Relaxed surfaces of BaCu2Te2 (Pnma)

Miller indices refer to the conventional cell with roughly a = 10.1 Å, b = 4.5 Å, c = 11.6 Å. A slab's termination, or an adsorbate's site, needn't be the most stable one. Unless it was free, the lattice is the bulk crystal's, which may come from another functional.

A (001) slab (4 Ba, 8 Cu and 8 Te atoms), relaxed in r2SCAN+rVV10:
20
Lattice="4.4202 0 0 0 10.0246 0 0 0 26.3485" pbc="T T F"
Te 1.105 8.658 7.84
Cu 1.105 6.155 8.444
Cu 3.315 9.108 8.953
Te 3.315 4.99 9.16
Ba 1.105 2.186 9.448
Ba 1.105 7.394 11.244
Te 3.315 0.177 11.286
Cu 3.315 4.443 11.688
Cu 1.105 0.805 12.63
Te 1.105 3.46 12.638
Te 3.315 6.565 13.71
Cu 3.315 9.22 13.719
Cu 1.105 5.582 14.661
Ba 3.315 2.63 15.105
Te 1.105 9.847 15.062
Ba 3.315 7.839 16.9
Te 1.105 5.035 17.188
Cu 1.105 0.917 17.395
Cu 3.315 3.869 17.905
Te 3.315 1.367 18.508

A (001) slab with O added as an adsorbate (8 Ba, 16 Cu, 1 O and 16 Te atoms), relaxed in r2SCAN+rVV10 with the first 26 atoms held:
41
Lattice="8.8404 0 0 0 10.0246 0 0 0 26.3485" pbc="T T F"
Te 1.105 8.658 6.59
Te 5.525 8.658 6.59
Cu 1.105 6.155 7.194
Cu 5.525 6.155 7.194
Cu 3.315 9.108 7.703
Cu 7.735 9.108 7.703
Te 3.315 4.99 7.91
Te 7.735 4.99 7.91
Ba 1.105 2.186 8.198
Ba 5.525 2.186 8.198
Te 3.315 0.177 10.036
Te 7.735 0.177 10.036
Ba 1.105 7.394 9.994
Ba 5.525 7.394 9.994
Cu 3.315 4.443 10.438
Cu 7.735 4.443 10.438
Cu 1.105 0.805 11.38
Cu 5.525 0.805 11.38
Te 1.105 3.46 11.388
Te 5.525 3.46 11.388
Te 3.315 6.565 12.46
Te 7.735 6.565 12.46
Cu 3.315 9.22 12.469
Cu 7.735 9.22 12.469
Cu 1.105 5.582 13.411
Cu 5.525 5.582 13.411
Te 5.526 9.818 13.823
Te 1.105 9.9 13.76
Ba 3.292 2.582 13.863
Ba 7.757 2.584 13.861
Te 1.112 4.758 15.815
Te 5.53 4.989 15.902
Ba 3.154 7.807 15.898
Ba 7.904 7.8 15.899
Cu 5.529 0.883 16.168
Cu 3.373 3.843 16.646
Cu 7.69 3.848 16.644
O 1.109 8.392 16.819
Cu 1.104 0.24 16.9
Te 3.33 1.428 17.31
Te 7.728 1.434 17.313

A (001) slab with O added as an adsorbate (8 Ba, 16 Cu, 1 O and 16 Te atoms), relaxed in r2SCAN+rVV10 with the first 26 atoms held:
41
Lattice="8.8404 0 0 0 10.0246 0 0 0 26.3485" pbc="T T F"
Te 1.105 8.658 6.59
Te 5.525 8.658 6.59
Cu 1.105 6.155 7.194
Cu 5.525 6.155 7.194
Cu 3.315 9.108 7.703
Cu 7.735 9.108 7.703
Te 3.315 4.99 7.91
Te 7.735 4.99 7.91
Ba 1.105 2.186 8.198
Ba 5.525 2.186 8.198
Te 3.315 0.177 10.036
Te 7.735 0.177 10.036
Ba 1.105 7.394 9.994
Ba 5.525 7.394 9.994
Cu 3.315 4.443 10.438
Cu 7.735 4.443 10.438
Cu 1.105 0.805 11.38
Cu 5.525 0.805 11.38
Te 1.105 3.46 11.388
Te 5.525 3.46 11.388
Te 3.315 6.565 12.46
Te 7.735 6.565 12.46
Cu 3.315 9.22 12.469
Cu 7.735 9.22 12.469
Cu 1.105 5.582 13.411
Cu 5.525 5.582 13.411
Ba 3.342 2.649 13.799
Ba 7.711 2.647 13.797
Te 1.107 9.918 13.803
Te 5.529 9.882 13.8
Ba 3.277 7.999 15.763
Ba 7.783 7.963 15.752
Te 5.51 5.123 15.947
Te 1.1 4.902 15.971
Cu 5.536 1.029 16.101
Cu 1.115 1.11 16.082
O 1.119 6.902 16.211
Cu 3.345 3.936 16.668
Cu 7.684 3.963 16.661
Te 3.326 1.454 17.245
Te 7.744 1.481 17.233

A (001) slab with S added as an adsorbate (8 Ba, 16 Cu, 1 S and 16 Te atoms, net moment 0.1 μB), relaxed in r2SCAN+rVV10 with the first 26 atoms held:
41
Lattice="8.8404 0 0 0 10.0246 0 0 0 26.3485" pbc="T T F"
Te 1.105 8.658 6.59
Te 5.525 8.658 6.59
Cu 1.105 6.155 7.194
Cu 5.525 6.155 7.194
Cu 3.315 9.108 7.703
Cu 7.735 9.108 7.703
Te 3.315 4.99 7.91
Te 7.735 4.99 7.91
Ba 1.105 2.186 8.198
Ba 5.525 2.186 8.198
Te 3.315 0.177 10.036
Te 7.735 0.177 10.036
Ba 1.105 7.394 9.994
Ba 5.525 7.394 9.994
Cu 3.315 4.443 10.438
Cu 7.735 4.443 10.438
Cu 1.105 0.805 11.38
Cu 5.525 0.805 11.38
Te 1.105 3.46 11.388
Te 5.525 3.46 11.388
Te 3.315 6.565 12.46
Te 7.735 6.565 12.46
Cu 3.315 9.22 12.469
Cu 7.735 9.22 12.469
Cu 1.105 5.582 13.411
Cu 5.525 5.582 13.411
Te 1.109 9.843 13.828
Te 5.527 9.897 13.81
Ba 3.341 2.605 13.868
Ba 7.712 2.603 13.869
Te 5.534 4.843 15.82
Ba 3.405 7.818 15.822
Ba 7.681 7.825 15.815
Te 1.11 5.048 15.909
Cu 1.108 0.928 16.164
Cu 7.773 3.94 16.646
Cu 3.293 3.954 16.641
Cu 5.52 0.298 17.179
Te 3.285 1.542 17.301
Te 7.774 1.529 17.303
S 5.551 8.234 17.728

A (001) slab with S added as an adsorbate (8 Ba, 16 Cu, 1 S and 16 Te atoms), relaxed in r2SCAN+rVV10 with the first 26 atoms held:
41
Lattice="8.8404 0 0 0 10.0246 0 0 0 26.3485" pbc="T T F"
Te 1.105 8.658 6.59
Te 5.525 8.658 6.59
Cu 1.105 6.155 7.194
Cu 5.525 6.155 7.194
Cu 3.315 9.108 7.703
Cu 7.735 9.108 7.703
Te 3.315 4.99 7.91
Te 7.735 4.99 7.91
Ba 1.105 2.186 8.198
Ba 5.525 2.186 8.198
Te 3.315 0.177 10.036
Te 7.735 0.177 10.036
Ba 1.105 7.394 9.994
Ba 5.525 7.394 9.994
Cu 3.315 4.443 10.438
Cu 7.735 4.443 10.438
Cu 1.105 0.805 11.38
Cu 5.525 0.805 11.38
Te 1.105 3.46 11.388
Te 5.525 3.46 11.388
Te 3.315 6.565 12.46
Te 7.735 6.565 12.46
Cu 3.315 9.22 12.469
Cu 7.735 9.22 12.469
Cu 1.105 5.582 13.411
Cu 5.525 5.582 13.411
Ba 3.35 2.579 13.806
Ba 7.7 2.577 13.803
Te 1.106 9.846 13.795
Te 5.525 9.86 13.781
Ba 3.343 7.91 15.703
Ba 7.699 7.91 15.703
Te 5.518 5.001 15.917
Te 1.096 4.802 15.958
Cu 1.107 0.931 16.112
Cu 5.526 0.902 16.133
Cu 3.378 3.752 16.638
Cu 7.656 3.751 16.636
Te 3.316 1.292 17.261
Te 7.736 1.292 17.259
S 1.1 6.817 17.363

A (001) slab with S added as an adsorbate (8 Ba, 16 Cu, 1 S and 16 Te atoms), relaxed in r2SCAN+rVV10 with the first 26 atoms held:
41
Lattice="8.8404 0 0 0 10.0246 0 0 0 26.3485" pbc="T T F"
Te 1.105 8.658 6.59
Te 5.525 8.658 6.59
Cu 1.105 6.155 7.194
Cu 5.525 6.155 7.194
Cu 3.315 9.108 7.703
Cu 7.735 9.108 7.703
Te 3.315 4.99 7.91
Te 7.735 4.99 7.91
Ba 1.105 2.186 8.198
Ba 5.525 2.186 8.198
Te 3.315 0.177 10.036
Te 7.735 0.177 10.036
Ba 1.105 7.394 9.994
Ba 5.525 7.394 9.994
Cu 3.315 4.443 10.438
Cu 7.735 4.443 10.438
Cu 1.105 0.805 11.38
Cu 5.525 0.805 11.38
Te 1.105 3.46 11.388
Te 5.525 3.46 11.388
Te 3.315 6.565 12.46
Te 7.735 6.565 12.46
Cu 3.315 9.22 12.469
Cu 7.735 9.22 12.469
Cu 1.105 5.582 13.411
Cu 5.525 5.582 13.411
Te 1.107 9.848 13.846
Te 5.516 9.779 13.822
Ba 7.658 2.511 13.86
Ba 3.318 2.668 13.935
Te 0.765 4.635 15.668
Ba 7.852 7.681 15.743
Ba 3.295 7.795 15.712
Te 5.391 5.018 15.905
Cu 5.39 0.839 16.145
Cu 1.059 0.953 16.196
Cu 6.411 2.96 16.837
Cu 3.07 4.257 16.951
Te 3.256 1.621 17.274
Te 7.649 0.868 17.382
S 1.677 5.943 17.582

A (001) slab (8 Ba, 16 Cu and 16 Te atoms), relaxed in r2SCAN+rVV10 with the first 26 atoms held:
40
Lattice="8.8404 0 0 0 10.0246 0 0 0 26.3485" pbc="T T F"
Te 1.105 8.658 6.59
Te 5.525 8.658 6.59
Cu 1.105 6.155 7.194
Cu 5.525 6.155 7.194
Cu 3.315 9.108 7.703
Cu 7.735 9.108 7.703
Te 3.315 4.99 7.91
Te 7.735 4.99 7.91
Ba 1.105 2.186 8.198
Ba 5.525 2.186 8.198
Te 3.315 0.177 10.036
Te 7.735 0.177 10.036
Ba 1.105 7.394 9.994
Ba 5.525 7.394 9.994
Cu 3.315 4.443 10.438
Cu 7.735 4.443 10.438
Cu 1.105 0.805 11.38
Cu 5.525 0.805 11.38
Te 1.105 3.46 11.388
Te 5.525 3.46 11.388
Te 3.315 6.565 12.46
Te 7.735 6.565 12.46
Cu 3.315 9.22 12.469
Cu 7.735 9.22 12.469
Cu 1.105 5.582 13.411
Cu 5.525 5.582 13.411
Te 1.105 9.848 13.811
Te 5.525 9.848 13.811
Ba 3.315 2.633 13.852
Ba 7.735 2.633 13.852
Ba 3.315 7.839 15.649
Ba 7.735 7.839 15.649
Te 1.105 5.041 15.938
Te 5.525 5.042 15.938
Cu 1.105 0.919 16.143
Cu 5.525 0.918 16.144
Cu 7.735 3.874 16.65
Cu 3.315 3.873 16.65
Te 3.315 1.371 17.255
Te 7.735 1.372 17.254

A (001) slab (8 Ba, 16 Cu and 16 Te atoms), relaxed in HSE06+D4 with the first 26 atoms held:
40
Lattice="8.8404 0 0 0 10.0246 0 0 0 26.3485" pbc="T T F"
Te 1.105 8.658 6.59
Te 5.525 8.658 6.59
Cu 1.105 6.155 7.194
Cu 5.525 6.155 7.194
Cu 3.315 9.108 7.703
Cu 7.735 9.108 7.703
Te 3.315 4.99 7.91
Te 7.735 4.99 7.91
Ba 1.105 2.186 8.198
Ba 5.525 2.186 8.198
Te 3.315 0.177 10.036
Te 7.735 0.177 10.036
Ba 1.105 7.394 9.994
Ba 5.525 7.394 9.994
Cu 3.315 4.443 10.438
Cu 7.735 4.443 10.438
Cu 1.105 0.805 11.38
Cu 5.525 0.805 11.38
Te 1.105 3.46 11.388
Te 5.525 3.46 11.388
Te 3.315 6.565 12.46
Te 7.735 6.565 12.46
Cu 3.315 9.22 12.469
Cu 7.735 9.22 12.469
Cu 1.105 5.582 13.411
Cu 5.525 5.582 13.411
Ba 3.315 2.64 13.847
Ba 7.735 2.64 13.847
Te 1.105 9.846 13.809
Te 5.525 9.846 13.809
Ba 3.315 7.834 15.624
Ba 7.735 7.834 15.624
Te 1.105 5.074 15.935
Te 5.525 5.074 15.935
Cu 1.105 0.961 16.124
Cu 5.525 0.961 16.124
Cu 3.315 3.902 16.699
Cu 7.735 3.902 16.699
Te 3.315 1.379 17.235
Te 7.735 1.379 17.235

A (001) slab with S added as an adsorbate (8 Ba, 16 Cu, 1 S and 16 Te atoms, net moment 2 μB), relaxed in HSE06+D4 with the first 26 atoms held:
41
Lattice="8.8404 0 0 0 10.0246 0 0 0 26.3485" pbc="T T F"
Te 1.105 8.658 6.59
Te 5.525 8.658 6.59
Cu 1.105 6.155 7.194
Cu 5.525 6.155 7.194
Cu 3.315 9.108 7.703
Cu 7.735 9.108 7.703
Te 3.315 4.99 7.91
Te 7.735 4.99 7.91
Ba 1.105 2.186 8.198
Ba 5.525 2.186 8.198
Te 3.315 0.177 10.036
Te 7.735 0.177 10.036
Ba 1.105 7.394 9.994
Ba 5.525 7.394 9.994
Cu 3.315 4.443 10.438
Cu 7.735 4.443 10.438
Cu 1.105 0.805 11.38
Cu 5.525 0.805 11.38
Te 1.105 3.46 11.388
Te 5.525 3.46 11.388
Te 3.315 6.565 12.46
Te 7.735 6.565 12.46
Cu 3.315 9.22 12.469
Cu 7.735 9.22 12.469
Cu 1.105 5.582 13.411
Cu 5.525 5.582 13.411
Te 1.105 9.815 13.795
Te 5.525 9.9 13.818
Ba 3.335 2.617 13.861
Ba 7.716 2.617 13.86
Te 5.528 4.866 15.836
Ba 3.374 7.761 15.788
Ba 7.676 7.763 15.789
Te 1.104 4.981 15.904
Cu 1.112 0.901 16.08
Cu 5.526 0.472 16.557
Cu 3.307 3.881 16.68
Cu 7.745 3.873 16.682
Te 3.247 1.422 17.284
Te 7.812 1.412 17.28
S 5.523 8.521 17.593

A (001) slab with S added as an adsorbate (8 Ba, 16 Cu, 1 S and 16 Te atoms), relaxed in HSE06+D4 with the first 26 atoms held:
41
Lattice="8.8404 0 0 0 10.0246 0 0 0 26.3485" pbc="T T F"
Te 1.105 8.658 6.59
Te 5.525 8.658 6.59
Cu 1.105 6.155 7.194
Cu 5.525 6.155 7.194
Cu 3.315 9.108 7.703
Cu 7.735 9.108 7.703
Te 3.315 4.99 7.91
Te 7.735 4.99 7.91
Ba 1.105 2.186 8.198
Ba 5.525 2.186 8.198
Te 3.315 0.177 10.036
Te 7.735 0.177 10.036
Ba 1.105 7.394 9.994
Ba 5.525 7.394 9.994
Cu 3.315 4.443 10.438
Cu 7.735 4.443 10.438
Cu 1.105 0.805 11.38
Cu 5.525 0.805 11.38
Te 1.105 3.46 11.388
Te 5.525 3.46 11.388
Te 3.315 6.565 12.46
Te 7.735 6.565 12.46
Cu 3.315 9.22 12.469
Cu 7.735 9.22 12.469
Cu 1.105 5.582 13.411
Cu 5.525 5.582 13.411
Te 1.105 9.838 13.821
Te 5.525 9.912 13.823
Ba 3.345 2.606 13.864
Ba 7.705 2.606 13.863
Te 5.526 4.821 15.807
Ba 3.386 7.79 15.777
Ba 7.666 7.795 15.776
Te 1.103 5.05 15.908
Cu 1.105 0.933 16.136
Cu 3.286 3.978 16.683
Cu 7.763 3.969 16.685
Cu 5.518 0.277 17.111
Te 3.288 1.539 17.268
Te 7.759 1.53 17.268
S 5.527 8.18 17.633
